Crystal record: CaRu3B2 (P6/mmm)

This crystal was built from CaCo3B2 (P6/mmm; itself a constructed crystal) by replacing Co by Ru.

r2SCAN: meta-GGA DFT (our DFT code), gave the structure
PBEsol: plane-wave DFT (our DFT code), relaxed for itself

Computing times, on virtual CPUs of a shared AMD EPYC server
Method | k-points | One run
r2SCAN (our DFT code) | 8×8×13 | 33 s on 1 CPU
PBEsol (our DFT code) | 8×8×13 | 24 s on 1 CPU
SCAN (VASP) | 8×8×13 | not given
MS-PBEl (VASP) | 8×8×13 | not given
HSE06 (our DFT code) | 7×7×11 | 46 s on 4 CPUs
RPA@r2SCAN (VASP) | n/a | not given
PBEsol+DMFT (w2dynamics) | 20×12×12 | not given
One run is the wall time to compute the 6-atom cell from scratch, at fixed geometry with those k-points, plus any analysis of its bands, orbitals and charges, which differs between methods. The RPA's time for a cell covers about twenty starts of its program, on the primitive cell and several k-meshes, which count as one run. DMFT's k-points and times are for primitive cells, which can have fewer atoms, and one run covers its bands and all the iterations of its loop.

The plasma energy is the unscreened one, from the bands' slopes on the Fermi surface, which was sampled on a fine grid of its own, and not on the k-mesh. It is not the plasmon's energy, which is shifted by transitions between bands. Among metals that have been measured, Drude fits to optical data mostly come within 10% of such values for simple and noble metals. They are up to about 40% lower for transition metals and their compounds, and lower still for strongly correlated ones. The mean over directions is a root mean square, and can be far from the value in any one direction: here the values in the basal plane and along c differ by a factor of up to 1.7. The product ρλ of resistivity and mean free path follows from the Fermi surface alone, which was sampled on a fine grid of its own, and not on the k-mesh. It assumes one mean free path λ for all electrons, and gives neither ρ nor λ by itself. The smaller it is, the less resistivity a thin film's or wire's surfaces add. As a guide to real films it is rough: among metals that have been measured, fits to resistivity against thickness match it for some, and are larger for most, at times tenfold. The mean over directions is a harmonic one, and can be far from the value in any one direction: here the values in the basal plane and along c differ by a factor of up to 2.5.

data_CaRu3B2
_symmetry_space_group_name_H-M 'P6/mmm'
_symmetry_Int_Tables_number 191
_cell_length_a 5.558
_cell_length_b 5.558
_cell_length_c 2.937
_cell_angle_alpha 90
_cell_angle_beta 90
_cell_angle_gamma 120
loop_
_atom_site_label
_atom_site_fract_x
_atom_site_fract_y
_atom_site_fract_z
B1 0.3333 0.6667 0
Ca1 0 0 0
Ru1 0 0.5 0.5

Method | Formation energy (eV/atom) | Volume per atom (Å³) | Drude plasma energy (mean over directions), in eV | Resistivity times mean free path, ρλ (mean over directions), in 10⁻¹⁶ Ω m²
r2SCAN | −0.288 | 13.09 | 5.00 | 7.53
PBEsol | −0.252 | 12.90 | 4.98 | 7.30

It has no band gap in r2SCAN, and the states at the Fermi level are mainly Ru d. It has none in HSE06 either. Dynamical mean-field theory (PBEsol+DMFT in w2dynamics; U = 4.7 eV and J = 0.62 eV on Ru d) describes the paramagnet at 600 K. Such results depend on U and J. The paramagnet is a Fermi liquid. It has a mass enhancement of 1.3 and no large unscreened d moment.

At 0 K, PBEsol finds it unstable, with imaginary vibration at the zone centre (down to 111i cm⁻¹). The RPA's numerical error is about 5 meV per atom in a crystal with a clear gap and 15 in one without, or at times three times that, so it doesn't resolve smaller differences. In RPA@r2SCAN (VASP), at the r2SCAN geometry, this crystal's formation energy from the elements is −0.206 eV/atom.